Relaxed structures from a DFT study of interstitial O near the interface of HfO2/SiO2 on Si(001)

They can include metastable forms and reference structures, such as a clean host or a free molecule. Learned potentials proposed many of the starting structures, and made any amorphous part.

A periodic cell (H4Hf33O131Si122), relaxed in r2SCAN:
290
Lattice="10.8885 0 0 0 10.8885 0 1.0762 -0.3654 37.9438" pbc="T T T"
O 2.834 2.775 0.114
O 8.288 8.145 0.163
Si 9.437 9.297 0.229
Si 4.018 3.896 0.254
Si 1.577 1.772 0.39
Si 1.983 7.081 0.35
Si 4.08 9.423 0.386
Si 7.497 1.825 0.542
Si 7.167 7.005 0.457
Si 9.167 3.606 0.575
Si 0.215 8.18 1.507
Si 2.808 0.093 1.58
Si 5.661 2.823 1.615
Si 8.47 0.048 1.691
Si 8.269 5.412 1.748
Si 3.013 5.5 1.693
Si 5.61 8.233 1.713
Si 0.086 2.796 1.831
Si 4.253 1.432 2.933
Si 9.733 6.827 2.939
Si 1.545 4.195 3.044
Si 1.505 9.571 2.958
Si 7.011 9.607 3.021
Si 6.913 4.131 3.136
Si 4.326 6.839 3.103
Si 9.769 1.325 3.174
Si 5.614 0.094 4.333
Si 2.886 8.232 4.341
Si 8.376 8.191 4.345
Si 8.336 2.734 4.428
Si 2.922 2.783 4.356
Si 0.147 5.518 4.368
Si 0.244 -0.02 4.473
Si 5.631 5.499 4.508
Si 1.47 6.897 5.678
Si 4.259 9.624 5.689
Si 1.597 1.414 5.763
Si 6.959 1.4 5.774
Si 4.239 4.13 5.793
Si 9.721 4.122 5.763
Si 7.036 6.859 5.794
Si 9.705 9.532 5.769
Si 2.788 5.528 7.004
Si 5.638 8.291 7.047
Si 8.347 0.022 7.108
Si 2.942 0.063 7.135
Si 0.219 2.761 7.128
Si 5.629 2.77 7.149
Si 11.062 8.194 7.135
Si 8.384 5.47 7.166
Si 4.058 7.037 8.245
Si 4.326 1.388 8.52
Si 9.747 1.352 8.468
Si 7.105 4.002 8.52
Si 1.589 4.143 8.484
Si 9.756 6.815 8.529
Si 7.025 9.548 8.498
Si 1.524 9.592 8.462
O 4.839 5.979 9.18
Si 11.061 -0.004 9.842
Si 2.998 2.798 9.847
Si 2.88 8.275 9.825
Si 5.709 0.028 9.868
Si 8.421 2.651 9.884
Si 11.114 5.447 9.88
Si 8.377 8.165 9.879
Si 5.897 5.192 10.109
Si 1.61 1.372 11.08
Si 9.736 4.068 11.215
Si 1.631 6.806 11.2
Si 4.38 9.518 11.185
Si 7.064 1.319 11.31
Si 7.1 6.784 11.313
Si 9.735 9.509 11.273
Si 4.392 3.968 11.403
Si 3.016 0.067 12.421
Si 11.11 2.636 12.449
Si 3.022 5.487 12.595
Si 11.157 8.143 12.588
Si 5.702 8.15 12.634
Si 8.363 -0.077 12.715
Si 8.437 5.43 12.655
Si 5.741 2.623 12.771
Si 1.584 4.021 13.719
Si 1.708 9.588 13.758
Si 9.82 1.302 13.935
Si 4.32 1.237 14.013
Si 9.82 6.793 13.998
Si 7.07 4.086 14.078
Si 4.283 6.886 14.056
Si 7.025 9.445 14.171
Si 2.659 2.49 15.089
Si 11.021 5.149 15.124
Si 0.588 0.162 15.175
Si 8.792 2.943 15.226
Si 3.297 8.725 15.246
Si 5.882 5.739 15.325
Si 5.123 10.324 15.305
Si 8.275 7.82 15.478
O 1.582 1.38 15.63
O 9.923 4.045 15.717
O 7.098 6.731 15.78
H 0.94 5.743 16.212
O 3.066 3.326 16.423
O 8.238 2.158 16.55
O 11.222 10.221 16.573
H 5.404 -0.149 16.709
O 5.117 5.407 16.728
O 2.495 8.604 16.707
O 8.921 8.096 16.972
Si 1.299 9.336 17.553
O 6.505 3.557 17.863
Si 7.88 2.715 18.027
Si 2.608 3.37 17.974
O 10.046 5.905 17.987
O 1.087 3.966 18.114
Si 5.332 4.64 18.125
Si 9.796 7.494 18.209
O 11.233 8.235 18.254
O 9.239 3.47 18.537
O 2.699 1.881 18.573
O 3.852 4.192 18.65
Si 10.517 4.495 18.664
O 1.985 10.245 18.704
O 7.433 1.52 18.992
O 5.965 5.563 19.296
Si 2.082 0.749 19.53
O 9.006 7.724 19.637
O 0.579 1.273 19.888
O 6.671 10.074 19.987
O 10.733 4.771 20.232
Si 7.537 0.547 20.264
O 9.136 0.265 20.428
Si 6.388 5.19 20.815
O 2.941 0.579 20.883
Si 10.397 1.038 21.05
O 7.831 4.535 21.096
Si 9.198 7.992 21.229
Hf 5.997 8.806 21.318
O 5.282 4.159 21.442
O 6.379 6.666 21.51
O 10.365 8.962 21.582
O 7.09 1.206 21.66
O 3.25 5.762 21.663
Hf 9.72 4.471 21.833
O 10.036 2.424 21.892
O 4.142 8.237 21.876
O 9.326 6.587 22.09
O 1.545 7.701 22.149
O 7.857 8.574 22.055
O 2.847 3.147 22.168
Si 3.885 4.369 22.194
O 11.045 0.287 22.335
Si 3.009 7.191 22.367
O 5.388 10.285 22.579
Hf 3.146 1.041 22.795
O 11.289 4.822 23.149
Hf 0.689 9.24 23.122
Hf 7.58 6.644 23.333
O 2.58 9.959 23.29
Hf 6.576 0.855 23.543
O 4.903 1.968 23.583
O 1.586 1.821 23.736
O 6.465 5.017 23.819
O 3.835 4.606 23.851
Hf 10.431 1.547 23.954
O 8.406 1.993 24.006
O 8.856 4.873 23.953
O 3.342 7.214 24.043
O 5.875 7.626 24.034
Hf 4.432 9.2 24.125
Hf 1.84 3.835 24.176
Hf 10.424 6.042 24.733
O 11.457 7.836 24.658
O 10.625 10.609 24.729
O 8.723 7.463 24.787
O 6.211 10.155 24.895
Hf 7.498 3.616 25.01
Hf 5.033 5.933 24.981
O 3.709 0.349 25.05
O 10.992 3.081 25.256
O 6.577 1.68 25.548
O 1.373 5.488 25.468
Hf 4.536 2.212 25.718
O 2.71 3.019 25.901
O 5.582 4.022 25.928
Hf 2.149 7.326 26.007
O 3.707 8.783 26.026
O 6.69 6.285 26.319
O 3.753 6.033 26.504
O 8.591 9.78 26.52
O 9.781 6.005 26.606
Hf 6.808 -0.234 26.759
O 1.443 0.785 26.842
Hf 8.288 7.598 26.781
Hf 10.51 10.43 26.785
O 7.988 3.77 26.902
O 1.271 9.13 26.861
Hf 3.009 10.486 26.896
O 9.911 1.462 27.028
Hf 0.927 2.724 27.155
O 4.68 0.901 27.347
O 6.481 8.826 27.552
Hf 6.499 4.928 27.887
O 9.964 7.958 28.012
O 1.937 6.916 28.066
O 7.254 1.143 28.192
O 10.378 3.924 28.198
O 2.227 3.802 28.315
Hf 8.865 2.506 28.372
O 4.891 3.682 28.448
Hf 3.37 5.48 28.489
O 8.013 6.185 28.543
Hf 9.944 5.865 28.745
O 5.213 6.4 28.845
O 2.76 9.734 28.857
O 10.607 10.345 28.867
Hf 0.825 8.524 28.969
Hf 5.583 1.891 29.198
O 0.909 1.878 29.338
O 7.285 3.482 29.395
Hf 5.747 8.342 29.381
O 5.393 10.501 29.654
O 3.711 1.522 29.889
O 11.058 6.95 30.105
Hf 2.338 2.983 30.196
O 9.265 1.896 30.268
O 2.888 5.126 30.374
O 7.366 8.223 30.356
Hf 3.587 10.379 30.512
Hf 10.883 0.503 30.578
O 9.521 4.683 30.728
O 4.384 8.486 30.88
O 0.911 9.377 30.876
O 5.834 2.515 31.228
Hf 7.912 3.26 31.385
O 1.926 0.876 31.595
O 1.035 3.703 31.648
Si 10.558 4.522 31.948
Si 7.693 8.42 31.925
O 7.048 4.945 32.05
O 3.483 3.394 32.063
Hf 11.147 7.883 32.126
O 2.376 7.228 32.247
O 9.154 7.857 32.187
O 9.862 0.105 32.268
O 7.443 9.966 32.303
Si 4.813 2.612 32.501
Hf 2.497 5.2 32.451
O 7.79 1.722 32.617
O 11.217 5.831 32.614
O 6.479 7.605 32.738
O 3.189 9.854 32.69
Si 8.389 0.261 32.911
O 4.242 1.13 32.874
O 4.701 5.959 32.929
Hf 4.036 7.97 32.946
Si 2.726 0.492 32.983
O 9.732 3.616 33.051
Si 6.352 5.952 33.07
O 5.426 3.332 33.83
O 11.176 8.742 33.912
O 1.902 0.798 34.301
O 2.415 5.22 34.413
O 8.237 0.084 34.535
O 7.165 5.848 34.48
Si 9.956 3.461 34.713
O 3.393 7.638 34.803
O 11.483 2.907 35.046
O 8.763 2.531 35.241
O 9.233 7.487 35.214
O 3.464 2.562 35.307
O 9.611 4.934 35.27
Si 10.729 8.162 35.34
Si 1.931 1.982 35.421
Si 5.091 2.821 35.358
Si 8.458 6.083 35.447
Si 2.417 6.477 35.428
Si 7.787 1.262 35.545
O 6.174 1.592 35.513
O 11.797 7.006 35.715
O 5.415 3.839 36.591
O 10.774 9.251 36.576
O 1.836 1.301 36.889
O 2.844 5.913 36.893
O 7.821 6.032 36.941
O 8.136 0.8 37.044
H 5.807 9.624 37.118
H 10.737 3.657 37.19
O 4.07 7.924 37.857

A periodic cell (H4Hf33O131Si122, charge +1, net moment 1 μB), relaxed in r2SCAN:
290
Lattice="10.8885 0 0 0 10.8885 0 1.0762 -0.3654 37.9438" pbc="T T T"
O 2.831 2.785 0.14
Si 4.017 3.903 0.241
O 8.287 8.152 0.187
Si 9.436 9.301 0.215
Si 1.984 7.082 0.333
Si 1.573 1.777 0.381
Si 7.167 7.006 0.446
Si 4.082 9.43 0.375
Si 7.498 1.83 0.526
Si 9.171 3.613 0.563
Si 0.217 8.184 1.509
Si 2.81 0.099 1.58
Si 5.663 2.828 1.615
Si 8.469 0.055 1.691
Si 8.273 5.413 1.749
Si 3.011 5.505 1.696
Si 5.609 8.238 1.712
Si 0.081 2.801 1.833
Si 4.254 1.438 2.926
Si 9.734 6.832 2.932
Si 1.544 4.199 3.036
Si 1.505 9.578 2.952
Si 7.012 9.611 3.013
Si 6.912 4.137 3.133
Si 4.323 6.847 3.097
Si 9.764 1.332 3.171
Si 5.614 0.1 4.335
Si 2.883 8.241 4.346
Si 8.375 8.195 4.348
Si 8.333 2.741 4.435
Si 2.922 2.787 4.36
Si 0.144 5.521 4.371
Si 0.241 -0.016 4.474
Si 5.627 5.504 4.51
Si 1.472 6.899 5.676
Si 4.26 9.628 5.688
Si 1.594 1.418 5.76
Si 6.959 1.402 5.773
Si 4.24 4.133 5.792
Si 9.72 4.126 5.763
Si 7.035 6.861 5.791
Si 9.706 9.534 5.766
Si 2.789 5.531 7.009
Si 8.347 0.024 7.114
Si 2.939 0.068 7.139
Si 0.219 2.764 7.135
Si 11.061 8.197 7.14
Si 5.637 8.294 7.052
Si 5.629 2.773 7.155
Si 8.381 5.473 7.172
Si 4.056 7.041 8.25
Si 4.325 1.39 8.519
Si 9.744 1.357 8.47
Si 7.103 4.005 8.523
Si 1.589 4.146 8.485
Si 9.754 6.818 8.529
Si 7.025 9.549 8.498
Si 1.52 9.6 8.462
O 4.829 5.99 9.199
Si 11.057 0 9.849
Si 2.875 8.283 9.827
Si 5.706 0.031 9.876
Si 8.418 2.655 9.893
Si 2.997 2.801 9.855
Si 11.113 5.45 9.886
Si 8.375 8.166 9.887
Si 5.893 5.196 10.116
Si 1.611 1.371 11.081
Si 9.737 4.07 11.217
Si 1.632 6.809 11.198
Si 4.381 9.516 11.185
Si 7.063 1.319 11.314
Si 7.103 6.783 11.319
Si 9.735 9.51 11.276
Si 4.393 3.965 11.409
Si 3.017 0.067 12.431
Si 11.111 2.636 12.459
Si 3.023 5.49 12.598
Si 11.156 8.143 12.595
Si 5.703 8.151 12.643
Si 8.362 -0.078 12.722
Si 8.439 5.431 12.668
Si 5.74 2.623 12.782
Si 1.585 4.026 13.718
Si 1.71 9.583 13.759
Si 9.821 1.298 13.935
Si 4.321 1.234 14.021
Si 9.825 6.792 14.004
Si 7.072 4.084 14.083
Si 4.281 6.888 14.058
Si 7.025 9.446 14.176
Si 2.657 2.495 15.098
Si 11.027 5.15 15.139
Si 0.588 0.157 15.185
Si 8.794 2.937 15.239
Si 5.88 5.738 15.338
Si 3.297 8.724 15.259
Si 5.127 10.326 15.318
Si 8.28 7.82 15.491
O 1.579 1.38 15.618
O 9.928 4.04 15.707
O 7.099 6.732 15.769
H 0.952 5.741 16.221
O 3.059 3.332 16.424
O 8.241 2.148 16.552
O 11.225 10.213 16.571
H 5.416 -0.147 16.72
O 5.112 5.413 16.732
O 2.491 8.598 16.707
O 8.925 8.095 16.975
Si 1.299 9.331 17.565
O 6.505 3.558 17.834
Si 7.876 2.713 18.032
Si 2.604 3.37 17.983
O 10.046 5.901 17.975
O 1.083 3.967 18.11
Si 5.333 4.636 18.13
Si 9.796 7.487 18.22
O 11.233 8.229 18.254
O 9.236 3.471 18.527
O 2.695 1.876 18.563
O 3.852 4.189 18.649
Si 10.514 4.495 18.671
O 1.991 10.245 18.699
O 7.417 1.524 18.994
O 5.974 5.555 19.293
Si 2.084 0.749 19.535
O 9.002 7.717 19.637
O 0.58 1.269 19.883
O 6.668 10.071 19.981
O 10.73 4.777 20.233
Si 7.533 0.544 20.264
O 9.135 0.269 20.41
Si 6.392 5.188 20.819
O 2.947 0.578 20.88
Si 10.394 1.037 21.046
O 7.833 4.529 21.089
Si 9.198 7.992 21.231
Hf 5.995 8.808 21.323
O 5.283 4.158 21.438
O 6.384 6.667 21.506
O 10.369 8.96 21.567
O 7.093 1.2 21.661
O 3.251 5.759 21.659
Hf 9.718 4.469 21.841
O 10.035 2.424 21.884
O 4.142 8.234 21.868
O 9.324 6.587 22.089
O 1.545 7.699 22.143
O 7.859 8.577 22.055
O 2.85 3.144 22.164
Si 3.886 4.368 22.192
O 11.037 0.284 22.33
Si 3.009 7.188 22.363
O 5.383 10.287 22.578
Hf 3.15 1.04 22.797
O 11.291 4.822 23.146
Hf 0.689 9.237 23.116
Hf 7.579 6.647 23.335
O 2.578 9.958 23.285
Hf 6.576 0.853 23.545
O 4.905 1.969 23.583
O 1.585 1.819 23.731
O 3.835 4.605 23.849
O 6.466 5.018 23.815
O 8.857 4.871 23.948
Hf 10.43 1.544 23.952
O 8.406 1.993 24.003
O 3.342 7.214 24.039
O 5.874 7.627 24.028
Hf 4.429 9.2 24.125
Hf 1.841 3.833 24.173
Hf 10.425 6.04 24.732
O 11.457 7.834 24.652
O 10.626 10.607 24.726
O 8.725 7.462 24.786
O 6.21 10.153 24.894
O 3.707 0.349 25.046
Hf 7.498 3.615 25.008
Hf 5.033 5.933 24.977
O 10.992 3.08 25.252
O 6.578 1.678 25.548
O 1.373 5.486 25.466
Hf 4.537 2.213 25.718
O 2.71 3.017 25.898
O 5.582 4.021 25.925
Hf 2.148 7.325 26.003
O 3.706 8.782 26.024
O 6.69 6.284 26.316
O 3.753 6.032 26.502
O 8.591 9.778 26.518
O 9.78 6.002 26.605
Hf 6.808 -0.237 26.757
O 1.442 0.785 26.842
Hf 8.287 7.597 26.779
Hf 10.509 10.429 26.78
O 7.987 3.768 26.901
O 1.269 9.129 26.858
Hf 3.008 10.485 26.892
O 9.911 1.462 27.025
Hf 0.926 2.724 27.15
O 4.678 0.9 27.345
O 6.484 8.822 27.551
Hf 6.497 4.926 27.884
O 9.964 7.954 28.011
O 1.932 6.911 28.063
O 7.253 1.139 28.191
O 10.377 3.921 28.198
O 2.226 3.799 28.314
Hf 8.863 2.503 28.368
O 4.89 3.677 28.444
Hf 3.367 5.479 28.482
O 8.012 6.181 28.542
Hf 9.943 5.863 28.74
O 5.211 6.397 28.843
O 2.758 9.728 28.852
O 10.606 10.343 28.865
Hf 0.824 8.523 28.963
Hf 5.581 1.888 29.192
O 0.908 1.875 29.341
O 7.282 3.478 29.394
Hf 5.749 8.338 29.378
O 5.388 10.492 29.649
O 3.712 1.518 29.893
O 11.055 6.951 30.107
Hf 2.338 2.979 30.192
O 9.26 1.892 30.268
O 2.886 5.125 30.373
O 7.367 8.221 30.356
Hf 3.583 10.372 30.506
Hf 10.881 0.5 30.573
O 9.52 4.677 30.732
O 4.384 8.481 30.881
O 0.916 9.376 30.873
O 5.836 2.507 31.228
Hf 7.911 3.256 31.377
O 1.927 0.874 31.598
O 1.037 3.702 31.649
Si 10.56 4.52 31.948
Si 7.693 8.421 31.924
O 3.485 3.394 32.062
O 7.05 4.94 32.053
Hf 11.145 7.88 32.112
O 2.375 7.227 32.249
O 9.153 7.86 32.195
O 9.864 0.102 32.269
O 7.44 9.967 32.304
Hf 2.496 5.199 32.441
Si 4.814 2.61 32.496
O 7.794 1.726 32.629
O 11.216 5.83 32.615
O 6.48 7.604 32.739
O 3.194 9.853 32.693
Si 8.39 0.261 32.907
O 4.242 1.134 32.892
O 4.702 5.957 32.931
Hf 4.038 7.969 32.936
Si 2.729 0.49 32.982
O 9.739 3.613 33.057
Si 6.352 5.951 33.065
O 5.426 3.334 33.828
O 11.186 8.736 33.909
O 1.905 0.798 34.305
O 2.411 5.214 34.412
O 8.241 0.081 34.536
O 7.165 5.847 34.48
Si 9.959 3.461 34.71
O 3.397 7.638 34.807
O 11.485 2.909 35.059
O 9.238 7.486 35.226
O 8.773 2.53 35.258
O 3.467 2.562 35.325
Si 5.093 2.821 35.348
O 9.613 4.931 35.28
Si 10.736 8.156 35.33
Si 1.933 1.984 35.415
Si 8.46 6.08 35.438
Si 2.419 6.475 35.414
Si 7.79 1.262 35.535
O 6.178 1.597 35.522
O 11.804 7.009 35.733
O 5.414 3.84 36.59
O 10.772 9.252 36.572
O 1.835 1.304 36.891
O 2.85 5.91 36.888
O 7.824 6.032 36.94
O 8.131 0.796 37.043
H 5.807 9.632 37.108
H 10.756 3.678 37.191
O 4.071 7.929 37.865

A periodic cell (H4Hf33O131Si122), relaxed in r2SCAN:
290
Lattice="10.8885 0 0 0 10.8885 0 1.0762 -0.3654 37.9438" pbc="T T T"
O 2.901 2.701 0.115
O 8.338 8.105 0.18
Si 9.492 9.251 0.246
Si 4.072 3.836 0.26
Si 2.025 7.002 0.348
Si 4.137 9.316 0.344
Si 1.63 1.713 0.386
Si 7.567 1.785 0.528
Si 7.235 6.948 0.477
Si 9.251 3.557 0.558
Si 0.279 8.132 1.524
Si 2.857 10.871 1.515
Si 5.726 2.759 1.607
Si 8.522 0.007 1.695
Si 3.059 5.436 1.7
Si 8.378 5.363 1.744
Si 5.66 8.167 1.721
Si 0.154 2.751 1.837
Si 4.33 1.274 2.849
Si 9.832 6.767 2.983
Si 1.568 9.525 2.973
Si 7.073 9.541 3.017
Si 1.618 4.133 3.066
Si 6.996 4.085 3.1
Si 4.359 6.787 3.112
Si 9.827 1.285 3.171
Si 3.001 2.609 4.232
Si 5.668 -0.007 4.345
Si 8.396 2.698 4.416
Si 0.261 5.473 4.444
Si 8.44 8.147 4.355
Si 2.936 8.188 4.379
Si 5.723 5.46 4.466
Si 0.298 10.842 4.485
Si 4.489 3.826 5.561
Si 7.065 1.298 5.739
Si 4.301 9.554 5.75
Si 1.647 1.397 5.771
Si 9.749 4.1 5.771
Si 7.071 6.839 5.798
Si 1.52 6.927 5.787
Si 9.752 9.508 5.779
O 3.397 4.474 6.564
Si 2.962 0.032 7.149
Si 8.4 -0.019 7.114
Si 5.758 2.64 7.1
Si 0.238 2.767 7.136
Si 5.661 8.204 7.133
Si 8.403 5.462 7.161
Si 11.064 8.207 7.189
Si 2.676 5.681 7.368
Si 4.303 1.429 8.498
Si 9.72 1.396 8.47
Si 6.99 4.103 8.481
Si 1.562 9.573 8.509
Si 7.009 9.579 8.504
Si 1.417 4.189 8.63
Si 9.71 6.843 8.558
Si 4.273 6.903 8.555
Si 11.046 0.02 9.841
Si 2.933 2.844 9.828
Si 5.663 0.068 9.866
Si 8.331 2.738 9.856
Si 5.622 5.467 9.857
Si 8.333 8.214 9.893
Si 2.924 8.254 9.913
Si 10.983 5.499 10.001
Si 1.552 1.427 11.079
Si 6.957 6.84 11.234
Si 4.333 9.6 11.234
Si 7.006 1.39 11.292
Si 4.295 4.139 11.284
Si 9.605 4.108 11.27
Si 1.553 6.868 11.255
Si 9.687 9.571 11.276
Si 2.942 0.141 12.432
Si 11.04 2.689 12.451
Si 2.941 5.549 12.622
Si 8.277 5.494 12.63
Si 5.654 8.215 12.645
Si 11.08 8.22 12.613
Si 8.308 -0.006 12.707
Si 5.655 2.761 12.672
Si 1.506 4.076 13.73
Si 1.644 9.655 13.772
Si 9.765 1.355 13.945
Si 4.259 1.353 13.961
Si 9.702 6.848 13.958
Si 6.965 4.148 14.076
Si 4.227 6.955 14.065
Si 6.98 9.512 14.171
Si 2.602 2.557 15.091
Si 10.912 5.214 15.094
Si 0.536 0.225 15.196
Si 8.703 2.996 15.209
Si 3.253 8.807 15.239
Si 5.811 5.801 15.345
Si 5.072 10.432 15.26
Si 8.211 7.876 15.485
O 1.542 1.436 15.643
O 9.819 4.113 15.698
O 7.026 6.799 15.794
H 0.817 5.84 16.174
O 3.038 3.378 16.425
O 8.162 2.207 16.536
O 11.177 10.283 16.594
H 5.352 -0.03 16.662
O 2.462 8.676 16.703
O 5.066 5.459 16.754
O 8.884 8.131 16.972
Si 1.261 9.387 17.557
O 6.45 3.586 17.884
Si 7.832 2.75 18.025
Si 2.569 3.412 17.974
O 10.007 5.941 17.996
O 1.043 4.002 18.091
Si 5.285 4.68 18.143
Si 9.762 7.531 18.208
O 11.2 8.272 18.244
O 9.197 3.503 18.52
O 2.665 1.921 18.569
O 3.803 4.235 18.666
Si 10.477 4.525 18.656
O 1.951 10.282 18.715
O 7.41 1.545 18.992
O 5.932 5.598 19.311
Si 2.061 0.789 19.534
O 8.979 7.76 19.64
O 11.45 1.315 19.902
O 6.659 10.096 19.989
O 10.708 4.78 20.226
Si 7.521 0.572 20.263
O 9.121 0.29 20.425
Si 6.378 5.209 20.821
O 2.931 0.611 20.879
Si 10.379 1.06 21.058
O 7.822 4.551 21.089
Si 9.185 8.013 21.233
Hf 5.992 8.823 21.319
O 5.278 4.172 21.447
O 6.377 6.683 21.521
O 10.36 8.973 21.583
O 7.078 1.225 21.664
O 3.246 5.776 21.664
Hf 9.709 4.487 21.836
O 10.02 2.441 21.906
O 4.141 8.249 21.885
O 9.313 6.604 22.088
O 1.542 7.714 22.15
O 7.849 8.597 22.066
O 2.843 3.161 22.175
Si 3.88 4.384 22.197
O 11.025 0.298 22.337
Si 3.006 7.203 22.371
O 5.379 10.299 22.582
Hf 3.146 1.051 22.794
O 11.287 4.832 23.149
Hf 0.684 9.251 23.123
Hf 7.575 6.657 23.342
O 2.575 9.974 23.288
Hf 6.572 0.863 23.548
O 4.899 1.977 23.593
O 1.582 1.825 23.734
O 6.464 5.025 23.819
O 3.831 4.621 23.854
Hf 10.427 1.553 23.961
O 8.402 1.997 24.013
O 8.854 4.882 23.955
O 3.338 7.225 24.046
O 5.872 7.633 24.047
Hf 4.429 9.21 24.129
Hf 1.839 3.841 24.174
Hf 10.425 6.048 24.735
O 11.457 7.842 24.659
O 10.629 10.613 24.733
O 8.727 7.469 24.794
O 6.217 10.157 24.895
Hf 7.497 3.622 25.012
Hf 5.034 5.938 24.985
O 3.714 0.346 25.059
O 10.994 3.086 25.259
O 1.374 5.493 25.468
O 6.576 1.681 25.554
Hf 4.538 2.21 25.729
O 2.712 3.02 25.898
O 5.582 4.023 25.928
Hf 2.151 7.328 26.007
O 3.712 8.782 26.032
O 6.698 6.277 26.322
O 3.754 6.034 26.506
O 8.598 9.778 26.526
O 9.785 6.002 26.61
Hf 6.812 -0.241 26.761
O 1.452 0.782 26.845
Hf 8.293 7.595 26.788
Hf 10.517 10.427 26.787
O 7.992 3.764 26.905
O 1.275 9.126 26.868
Hf 3.016 10.481 26.907
O 9.921 1.46 27.029
Hf 0.934 2.721 27.154
O 4.689 0.891 27.354
O 6.492 8.816 27.557
Hf 6.505 4.919 27.89
O 9.967 7.95 28.023
O 1.94 6.91 28.069
O 7.266 1.135 28.193
O 10.387 3.918 28.2
O 2.238 3.795 28.315
Hf 8.873 2.5 28.375
O 4.902 3.664 28.445
Hf 3.372 5.477 28.487
O 8.018 6.175 28.548
Hf 9.95 5.858 28.749
O 5.219 6.388 28.844
O 2.768 9.723 28.866
O 10.617 10.339 28.87
Hf 0.83 8.515 28.974
Hf 5.596 1.881 29.201
O 0.925 1.87 29.342
O 7.296 3.473 29.4
Hf 5.761 8.326 29.388
O 5.408 10.481 29.656
O 3.727 1.505 29.894
O 11.067 6.937 30.11
Hf 2.358 2.97 30.194
O 9.278 1.885 30.268
O 2.908 5.112 30.375
O 7.377 8.195 30.366
Hf 3.605 10.36 30.52
Hf 10.899 0.493 30.579
O 9.534 4.668 30.732
O 4.402 8.467 30.889
O 0.919 9.362 30.881
O 5.85 2.501 31.231
Hf 7.927 3.245 31.389
O 1.943 0.854 31.6
O 1.053 3.688 31.642
Si 10.575 4.504 31.948
Si 7.708 8.401 31.933
O 3.501 3.377 32.066
O 7.072 4.929 32.067
Hf 11.162 7.867 32.133
O 9.17 7.843 32.197
O 9.878 0.09 32.266
O 2.392 7.209 32.255
O 7.457 9.951 32.296
Hf 2.512 5.181 32.45
Si 4.83 2.593 32.505
O 7.806 1.705 32.619
O 11.233 5.813 32.615
O 3.206 9.831 32.698
O 6.5 7.589 32.757
Si 8.405 0.243 32.907
O 4.259 1.108 32.872
O 4.723 5.939 32.939
Si 2.744 0.47 32.987
Hf 4.051 7.946 32.96
O 9.757 3.589 33.05
Si 6.373 5.935 33.087
O 5.448 3.304 33.836
O 11.197 8.717 33.923
O 1.926 0.771 34.309
O 2.431 5.179 34.41
O 8.261 0.056 34.529
O 7.186 5.828 34.499
Si 9.984 3.433 34.71
O 3.409 7.594 34.816
O 11.511 2.878 35.044
O 8.792 2.503 35.241
O 9.255 7.461 35.231
O 3.493 2.534 35.314
O 9.64 4.906 35.267
Si 1.96 1.957 35.427
Si 5.121 2.789 35.364
Si 2.431 6.428 35.433
Si 10.755 8.129 35.351
Si 7.819 1.231 35.544
O 6.206 1.562 35.519
Si 8.487 6.052 35.46
O 11.814 6.964 35.715
O 5.45 3.804 36.6
O 10.82 9.211 36.593
O 1.868 1.274 36.894
O 2.837 5.839 36.896
O 8.184 0.76 37.037
O 7.873 5.981 36.962
H 5.876 9.51 37.079
H 10.83 3.608 37.178
O 4.154 7.793 37.819
